Relaxed structures from a DFT study of atomic F adsorbed on Ni-terminated δ-Ni2Si(100) (axes b < a < c)

They can include metastable forms and reference structures, such as a clean host or a free molecule. Learned potentials proposed many of the starting structures, and made any amorphous part.

A slab (FNi48Si24), relaxed in rev-vdW-DF2 with the first 32 atoms held:
73
Lattice="10.2355 0 0 -0.551 10.2207 0 0 0 22.5" pbc="T T F"
Ni 0.311 1.679 6
Ni 7.85 4.234 6
Ni 5.154 6.789 6
Ni 2.457 9.344 6
Ni 4.737 0.949 6.646
Ni 2.041 3.504 6.646
Ni 9.58 6.059 6.646
Ni 6.883 8.614 6.646
Si 9.008 0.055 6.872
Si 6.311 2.61 6.872
Si 3.615 5.165 6.872
Si 0.918 7.72 6.872
Si 2.542 1.332 7.232
Si -0.155 3.887 7.232
Si 7.384 6.443 7.232
Si 4.687 8.998 7.232
Ni 8.507 2.226 7.459
Ni 5.81 4.782 7.459
Ni 3.114 7.337 7.459
Ni 0.417 9.892 7.459
Ni 6.777 0.401 8.104
Ni 4.081 2.956 8.104
Ni 1.384 5.511 8.104
Ni 8.923 8.067 8.104
Ni 0.762 2.154 8.508
Ni 8.3 4.709 8.508
Ni 5.604 7.264 8.508
Ni 2.907 9.819 8.508
Ni 9.268 0.329 9.154
Ni 6.571 2.884 9.154
Ni 3.874 5.439 9.154
Ni 1.178 7.994 9.154
Si 4.997 1.222 9.349
Si 2.299 3.777 9.349
Si 9.833 6.335 9.354
Si 7.145 8.882 9.354
Si 8.725 2.477 9.792
Si 6.034 5.018 9.776
Si 3.352 7.568 9.792
Si 0.646 10.133 9.784
Ni 2.768 1.571 9.924
Ni 0.078 4.14 9.924
Ni 7.617 6.688 9.947
Ni 4.927 9.244 9.924
Ni 7.201 0.832 10.541
Ni 4.471 3.369 10.518
Ni 1.791 5.957 10.541
Ni 9.342 8.509 10.527
Ni 0.335 1.732 11.04
Ni 2.509 9.371 11.04
Ni 7.895 4.324 11.055
Ni 5.242 6.839 11.055
Ni 4.714 0.908 11.579
Ni 2.001 3.478 11.579
Ni 9.537 6.066 11.601
Ni 6.893 8.572 11.601
Ni 5.743 4.711 12.123
Ni 8.466 2.229 12.203
Ni 3.119 7.296 12.203
Ni 0.413 9.887 12.183
Si 8.951 0.026 12.268
Si 2.531 1.321 12.256
Si 6.231 2.519 12.276
Si -0.186 3.903 12.256
Si 3.528 5.08 12.276
Si 0.893 7.662 12.268
Si 4.705 8.967 12.256
Si 7.374 6.431 12.416
Ni 6.75 0.361 12.906
Ni 4.035 2.909 12.897
Ni 1.345 5.482 12.906
Ni 8.969 8.116 12.872
F 7.118 6.162 14.027

A slab (FNi48Si24), relaxed in rev-vdW-DF2 with the first 32 atoms held:
73
Lattice="10.2355 0 0 -0.551 10.2207 0 0 0 22.5" pbc="T T F"
Ni 0.311 1.679 6
Ni 7.85 4.234 6
Ni 5.154 6.789 6
Ni 2.457 9.344 6
Ni 4.737 0.949 6.646
Ni 2.041 3.504 6.646
Ni 9.58 6.059 6.646
Ni 6.883 8.614 6.646
Si 9.008 0.055 6.872
Si 6.311 2.61 6.872
Si 3.615 5.165 6.872
Si 0.918 7.72 6.872
Si 2.542 1.332 7.232
Si -0.155 3.887 7.232
Si 7.384 6.443 7.232
Si 4.687 8.998 7.232
Ni 8.507 2.226 7.459
Ni 5.81 4.782 7.459
Ni 3.114 7.337 7.459
Ni 0.417 9.892 7.459
Ni 6.777 0.401 8.104
Ni 4.081 2.956 8.104
Ni 1.384 5.511 8.104
Ni 8.923 8.067 8.104
Ni 0.762 2.154 8.508
Ni 8.3 4.709 8.508
Ni 5.604 7.264 8.508
Ni 2.907 9.819 8.508
Ni 9.268 0.329 9.154
Ni 6.571 2.884 9.154
Ni 3.874 5.439 9.154
Ni 1.178 7.994 9.154
Si 4.991 1.225 9.357
Si 2.303 3.772 9.357
Si 9.839 6.332 9.351
Si 7.142 8.888 9.351
Si 8.744 2.457 9.793
Si 6.038 5.023 9.785
Si 3.331 7.586 9.793
Si 0.64 10.128 9.777
Ni 2.774 1.577 9.948
Ni 0.085 4.133 9.924
Ni 7.61 6.681 9.924
Ni 4.92 9.25 9.924
Ni 7.184 0.847 10.541
Ni 4.5 3.399 10.527
Ni 1.808 5.941 10.541
Ni 9.313 8.479 10.519
Ni 7.901 4.26 11.04
Ni 5.177 6.842 11.041
Ni 0.397 1.727 11.056
Ni 2.501 9.432 11.056
Ni 4.692 0.953 11.603
Ni 2.047 3.459 11.603
Ni 9.555 6.017 11.581
Ni 6.843 8.588 11.581
Ni 0.349 9.819 12.123
Ni 8.509 2.185 12.204
Ni 5.804 4.775 12.186
Ni 3.073 7.337 12.204
Si 6.283 2.55 12.27
Si -0.139 3.855 12.257
Si 3.556 5.133 12.272
Si 7.372 6.43 12.256
Si 0.838 7.627 12.28
Si 4.655 9.011 12.257
Si 8.369 10.19 12.279
Si 2.53 1.319 12.42
Ni 6.737 0.371 12.906
Ni 4.125 3.003 12.871
Ni 1.356 5.469 12.906
Ni 8.877 8.018 12.897
F 2.265 1.038 14.028

A slab (FNi48Si24), relaxed in rev-vdW-DF2 with the first 32 atoms held:
73
Lattice="10.2355 0 0 -0.551 10.2207 0 0 0 22.5" pbc="T T F"
Ni 0.311 1.679 6
Ni 7.85 4.234 6
Ni 5.154 6.789 6
Ni 2.457 9.344 6
Ni 4.737 0.949 6.646
Ni 2.041 3.504 6.646
Ni 9.58 6.059 6.646
Ni 6.883 8.614 6.646
Si 9.008 0.055 6.872
Si 6.311 2.61 6.872
Si 3.615 5.165 6.872
Si 0.918 7.72 6.872
Si 2.542 1.332 7.232
Si -0.155 3.887 7.232
Si 7.384 6.443 7.232
Si 4.687 8.998 7.232
Ni 8.507 2.226 7.459
Ni 5.81 4.782 7.459
Ni 3.114 7.337 7.459
Ni 0.417 9.892 7.459
Ni 6.777 0.401 8.104
Ni 4.081 2.956 8.104
Ni 1.384 5.511 8.104
Ni 8.923 8.067 8.104
Ni 0.762 2.154 8.508
Ni 8.3 4.709 8.508
Ni 5.604 7.264 8.508
Ni 2.907 9.819 8.508
Ni 9.268 0.329 9.154
Ni 6.571 2.884 9.154
Ni 3.874 5.439 9.154
Ni 1.178 7.994 9.154
Si 2.3 3.777 9.35
Si 9.838 6.333 9.35
Si 5 1.217 9.355
Si 7.136 8.89 9.355
Si 8.735 2.467 9.785
Si 6.028 5.032 9.792
Si 3.337 7.573 9.776
Si 0.655 10.123 9.792
Ni 2.781 1.578 9.924
Ni 0.071 4.126 9.924
Ni 7.617 6.695 9.924
Ni 4.92 9.243 9.947
Ni 7.197 0.844 10.527
Ni 4.504 3.386 10.541
Ni 1.775 5.924 10.518
Ni 9.329 8.513 10.541
Ni 0.363 1.706 11.04
Ni 7.874 4.287 11.04
Ni 5.198 6.879 11.055
Ni 2.544 9.393 11.055
Ni 4.745 0.905 11.602
Ni 2.017 3.463 11.58
Ni 9.54 6.033 11.58
Ni 6.839 8.62 11.602
Ni 3.046 7.266 12.123
Ni 8.502 2.221 12.184
Ni 5.769 4.784 12.203
Ni 0.421 9.851 12.203
Si 2.559 1.301 12.257
Si 6.254 2.58 12.268
Si -0.166 3.876 12.256
Si 3.535 5.073 12.277
Si 7.352 6.458 12.257
Si 0.831 7.635 12.277
Si 8.43 10.216 12.268
Si 4.676 8.986 12.419
Ni 6.822 0.449 12.871
Ni 4.053 2.916 12.906
Ni 1.339 5.463 12.897
Ni 8.884 8.037 12.906
F 4.412 8.707 14.028

A slab (FNi48Si24), relaxed in rev-vdW-DF2 with the first 32 atoms held:
73
Lattice="10.2355 0 0 -0.551 10.2207 0 0 0 22.5" pbc="T T F"
Ni 0.311 1.679 6
Ni 7.85 4.234 6
Ni 5.154 6.789 6
Ni 2.457 9.344 6
Ni 4.737 0.949 6.646
Ni 2.041 3.504 6.646
Ni 9.58 6.059 6.646
Ni 6.883 8.614 6.646
Si 9.008 0.055 6.872
Si 6.311 2.61 6.872
Si 3.615 5.165 6.872
Si 0.918 7.72 6.872
Si 2.542 1.332 7.232
Si -0.155 3.887 7.232
Si 7.384 6.443 7.232
Si 4.687 8.998 7.232
Ni 8.507 2.226 7.459
Ni 5.81 4.782 7.459
Ni 3.114 7.337 7.459
Ni 0.417 9.892 7.459
Ni 6.777 0.401 8.104
Ni 4.081 2.956 8.104
Ni 1.384 5.511 8.104
Ni 8.923 8.067 8.104
Ni 0.762 2.154 8.508
Ni 8.3 4.709 8.508
Ni 5.604 7.264 8.508
Ni 2.907 9.819 8.508
Ni 9.268 0.329 9.154
Ni 6.571 2.884 9.154
Ni 3.874 5.439 9.154
Ni 1.178 7.994 9.154
Si 4.996 1.222 9.329
Si 9.838 6.332 9.33
Si 2.312 3.79 9.432
Si 7.141 8.886 9.351
Si 8.738 2.464 9.795
Si 6.01 5.021 9.794
Si 3.342 7.549 9.792
Si 0.642 10.135 9.795
Ni 2.772 1.577 9.935
Ni 0.077 4.13 9.935
Ni 7.619 6.684 9.912
Ni 4.916 9.245 9.912
Ni 7.198 0.833 10.533
Ni 4.516 3.334 10.532
Ni 1.737 5.967 10.533
Ni 9.331 8.511 10.533
Ni 0.398 1.769 11.047
Ni 5.241 6.883 11
Ni 7.821 4.263 11.071
Ni 2.487 9.315 11.071
Ni 4.707 0.888 11.549
Ni 9.522 6.026 11.549
Ni 6.87 8.601 11.588
Ni 2.08 3.546 11.688
Ni 8.497 2.177 12.196
Si 6.261 2.585 12.198
Ni 5.631 4.81 12.197
Si 7.334 6.406 12.249
Ni 3.151 7.159 12.197
Si 0.897 7.67 12.199
Si 4.653 8.945 12.249
Ni 0.368 9.88 12.197
Si 2.528 1.304 12.255
Si -0.182 3.872 12.255
Si 8.37 10.183 12.335
Ni 6.705 0.381 12.883
Ni 4.094 2.856 12.894
Ni 1.284 5.519 12.894
Ni 8.907 7.993 12.884
Si 3.531 5.076 13.177
F 3.666 5.218 14.81

A slab (FNi48Si24), relaxed in rev-vdW-DF2 with the first 32 atoms held:
73
Lattice="10.2355 0 0 -0.551 10.2207 0 0 0 22.5" pbc="T T F"
Ni 0.311 1.679 6
Ni 7.85 4.234 6
Ni 5.154 6.789 6
Ni 2.457 9.344 6
Ni 4.737 0.949 6.646
Ni 2.041 3.504 6.646
Ni 9.58 6.059 6.646
Ni 6.883 8.614 6.646
Si 9.008 0.055 6.872
Si 6.311 2.61 6.872
Si 3.615 5.165 6.872
Si 0.918 7.72 6.872
Si 2.542 1.332 7.232
Si -0.155 3.887 7.232
Si 7.384 6.443 7.232
Si 4.687 8.998 7.232
Ni 8.507 2.226 7.459
Ni 5.81 4.782 7.459
Ni 3.114 7.337 7.459
Ni 0.417 9.892 7.459
Ni 6.777 0.401 8.104
Ni 4.081 2.956 8.104
Ni 1.384 5.511 8.104
Ni 8.923 8.067 8.104
Ni 0.762 2.154 8.508
Ni 8.3 4.709 8.508
Ni 5.604 7.264 8.508
Ni 2.907 9.819 8.508
Ni 9.268 0.329 9.154
Ni 6.571 2.884 9.154
Ni 3.874 5.439 9.154
Ni 1.178 7.994 9.154
Si 2.299 3.777 9.33
Si 7.141 8.887 9.33
Si 4.995 1.221 9.35
Si 9.851 6.346 9.431
Si 8.732 2.469 9.794
Si 6.041 5.019 9.795
Si 3.313 7.575 9.793
Si 0.645 10.104 9.793
Ni 2.77 1.579 9.913
Ni 0.075 4.132 9.934
Ni 7.616 6.685 9.934
Ni 4.922 9.239 9.913
Ni 7.185 0.845 10.532
Ni 4.502 3.388 10.532
Ni 1.819 5.888 10.532
Ni 9.276 8.521 10.532
Ni 7.933 4.322 11.047
Ni 2.544 9.436 11.001
Ni 0.34 1.65 11.071
Ni 5.123 6.816 11.071
Ni 2.009 3.442 11.549
Ni 6.822 8.579 11.549
Ni 4.723 0.934 11.588
Ni 9.616 6.098 11.685
Si 8.983 0.002 12.197
Si 2.506 1.278 12.249
Ni 8.457 2.213 12.197
Ni 5.799 4.731 12.197
Si 3.563 5.137 12.198
Ni 2.934 7.362 12.196
Si 4.635 8.959 12.249
Ni 0.451 9.714 12.196
Si 6.222 2.516 12.33
Si -0.17 3.858 12.254
Si 7.355 6.425 12.254
Ni 6.759 0.326 12.885
Ni 4.007 2.934 12.885
Ni 1.393 5.41 12.892
Ni 8.821 8.07 12.891
Si 0.834 7.632 13.174
F 0.966 7.773 14.808
